Relaxed structures: P4mm BaTiO3(100) on Pm-3m SrZrO3(100)

1 cell of BaTiO3(100) on 1 of SrZrO3(100), with [001] along [010]; the film is strained by +4.1% and +2.5% in the plane and −1.9% along its normal. The learned potential PET-MAD placed the film on the substrate, for up to three pairs of terminations. DFT then relaxed up to 6 Å on each side of the interface, with the rest of the substrate held and the rest of the film rigid, and the same atoms of each slab alone.

The interface (5 Ba, 30 O, 5 Sr, 5 Ti and 5 Zr atoms), relaxed in r2SCAN+rVV10:
50
Lattice="4.1398 0 0 0 4.1398 0 0 0 51.2" pbc="T T F"
O 0.002 2.064 6.7
Zr 2.068 2.065 6.686
O 2.075 4.136 6.699
Sr 4.132 4.134 8.52
O 2.075 2.068 8.64
O 0.004 2.07 10.726
Zr 2.071 2.069 10.731
O 2.084 4.139 10.728
Sr 0 0 12.777
O 2.07 2.07 12.777
O 2.07 0 14.847
O 0 2.07 14.847
Zr 2.07 2.07 14.847
Sr 0 0 16.917
O 2.07 2.07 16.917
O 2.07 0 18.987
O 0 2.07 18.987
Zr 2.07 2.07 18.987
O 2.031 2.119 21.055
Sr 0.051 4.073 21.058
O 2.018 0.017 23.107
Zr 2.08 2.058 23.114
O 4.124 2.129 23.106
O 1.985 2.16 25.191
Sr 0.114 4.018 25.184
O 2.089 0.073 27.017
O 4.068 2.052 27.017
Ti 2.228 1.912 27.051
O 2.033 2.107 29.002
Ba 0.085 4.056 28.996
O 2.092 0.078 30.939
Ti 2.226 1.915 30.941
O 4.063 2.05 30.94
O 2.035 2.102 32.885
Ba 0.084 4.061 32.882
O 2.086 0.084 34.835
Ti 2.226 1.911 34.833
O 4.058 2.075 34.834
O 2.035 2.102 36.786
Ba 0.084 4.061 36.784
O 2.086 0.084 38.736
Ti 2.226 1.911 38.734
O 4.058 2.075 38.736
O 2.032 2.107 40.669
Ba 0.086 4.053 40.659
O 2.1 0.055 42.65
O 4.085 2.04 42.65
Ti 2.213 1.926 42.665
Ba 0.111 4.034 44.448
O 2.019 2.117 44.521

The strained slab of P4mm BaTiO3(100) alone (5 Ba, 15 O and 5 Ti atoms), relaxed in r2SCAN+rVV10:
25
Lattice="4.1398 0 0 0 4.1398 0 0 0 30.72" pbc="T T F"
O 2.04 0.144 6.629
O 3.997 2.101 6.629
Ti 2.214 1.927 6.734
Ba 0.066 4.074 8.47
O 2.031 2.109 8.574
O 2.085 0.085 10.522
Ti 2.232 1.909 10.539
O 4.055 2.056 10.522
O 2.034 2.102 12.463
Ba 0.083 4.061 12.461
O 2.085 0.084 14.413
Ti 2.226 1.91 14.411
O 4.057 2.075 14.413
O 2.034 2.102 16.364
Ba 0.083 4.061 16.362
O 2.085 0.084 18.315
Ti 2.226 1.91 18.312
O 4.057 2.075 18.314
O 2.031 2.106 20.247
Ba 0.086 4.053 20.238
O 2.1 0.055 22.228
Ti 2.213 1.926 22.243
O 4.085 2.04 22.228
Ba 0.111 4.034 24.027
O 2.019 2.117 24.099

The interface (5 Ba, 30 O, 5 Sr, 5 Ti and 5 Zr atoms), relaxed in r2SCAN+rVV10:
50
Lattice="4.1398 0 0 0 4.1398 0 0 0 51.84" pbc="T T F"
O 2.052 2.053 6.777
Sr 0.012 0.011 7.087
Zr 2.069 2.069 8.802
O 4.137 2.063 8.859
O 2.067 4.137 8.858
O 2.069 2.069 10.934
Sr 0 4.137 10.994
O 2.07 0 12.989
O 0 2.07 12.989
Zr 2.07 2.07 12.989
Sr 0 0 15.059
O 2.07 2.07 15.059
O 2.07 0 17.129
O 0 2.07 17.129
Zr 2.07 2.07 17.129
Sr 0 0 19.199
O 2.07 2.07 19.199
O 0.007 2.118 21.221
O 2.095 0.008 21.278
Zr 2.07 2.043 21.259
O 2.096 2.234 23.334
Sr 4.098 3.892 23.32
O 0.026 1.843 25.008
Zr 2.014 1.925 25.366
O 2.186 4.001 25.691
O 2.321 1.963 27.513
O 0.158 3.992 27.728
Ti 2.566 3.96 27.655
Ba 0.376 1.895 29.509
O 2.292 4.038 29.556
O 2.366 2.027 31.491
Ti 2.507 3.862 31.506
O 0.193 4.002 31.502
Ba 0.359 1.868 33.439
O 2.31 4.049 33.441
O 2.361 2.031 35.391
Ti 2.502 3.858 35.389
O 0.193 4.022 35.391
Ba 0.359 1.868 37.34
O 2.31 4.049 37.342
O 2.361 2.031 39.293
Ti 2.502 3.858 39.291
O 0.193 4.022 39.292
Ba 0.362 1.86 41.216
O 2.307 4.054 41.225
O 2.376 2.002 43.206
Ti 2.489 3.873 43.221
O 0.221 3.987 43.206
Ba 0.387 1.841 45.005
O 2.295 4.065 45.078

The interface (5 Ba, 30 O, 5 Sr, 5 Ti and 5 Zr atoms), relaxed in r2SCAN+rVV10:
50
Lattice="4.1398 0 0 0 4.1398 0 0 0 51.84" pbc="T T F"
O 2.052 2.053 6.798
Sr 0.012 0.011 7.108
Zr 2.069 2.069 8.823
O 4.137 2.063 8.88
O 2.067 4.137 8.879
O 2.069 2.069 10.954
Sr 0 4.137 11.015
O 2.07 0 13.01
O 0 2.07 13.01
Zr 2.07 2.07 13.01
Sr 0 0 15.08
O 2.07 2.07 15.08
O 2.07 0 17.15
O 0 2.07 17.15
Zr 2.07 2.07 17.15
Sr 0 0 19.22
O 2.07 2.07 19.22
Zr 2.073 2.067 21.285
O 4.135 2.054 21.284
O 2.048 4.135 21.285
Sr 0.048 0.01 23.352
O 2.042 2.067 23.354
O 0.002 2.064 25.369
Zr 2.083 2.065 25.407
O 2.066 4.138 25.367
O 2.031 2.11 27.54
Ba 0.045 4.1 27.504
O 2.076 0.092 29.455
Ti 2.212 1.932 29.464
O 4.052 2.069 29.455
O 2.021 2.122 31.412
Ba 0.072 4.074 31.409
O 2.075 0.1 33.355
Ti 2.215 1.927 33.353
O 4.047 2.091 33.354
O 2.024 2.118 35.306
Ba 0.073 4.077 35.303
O 2.075 0.1 37.256
Ti 2.215 1.927 37.254
O 4.047 2.091 37.256
O 2.024 2.118 39.207
Ba 0.073 4.077 39.205
O 2.072 0.105 41.147
Ti 2.222 1.922 41.13
O 4.041 2.074 41.147
O 2.023 2.123 43.092
Ba 0.062 4.082 43.2
Ti 2.206 1.939 44.936
O 2.033 0.159 45.046
O 3.986 2.112 45.047

The strained slab of P4mm BaTiO3(100) alone (5 Ba, 15 O and 5 Ti atoms), relaxed in r2SCAN+rVV10:
25
Lattice="4.1398 0 0 0 4.1398 0 0 0 30.72" pbc="T T F"
O 2.019 2.131 6.615
Ba 0.095 4.057 6.692
O 2.091 0.073 8.491
Ti 2.205 1.946 8.473
O 4.078 2.06 8.491
O 2.028 2.122 10.468
Ba 0.075 4.076 10.491
O 2.079 0.102 12.408
Ti 2.219 1.929 12.405
O 4.051 2.093 12.407
O 2.028 2.12 14.359
Ba 0.076 4.079 14.357
O 2.079 0.102 16.309
Ti 2.219 1.929 16.307
O 4.051 2.093 16.308
O 2.028 2.12 18.26
Ba 0.076 4.079 18.258
O 2.076 0.107 20.2
Ti 2.225 1.925 20.183
O 4.045 2.077 20.2
O 2.027 2.125 22.145
Ba 0.065 4.084 22.253
Ti 2.21 1.941 23.989
O 2.036 0.161 24.099
O 3.99 2.115 24.1
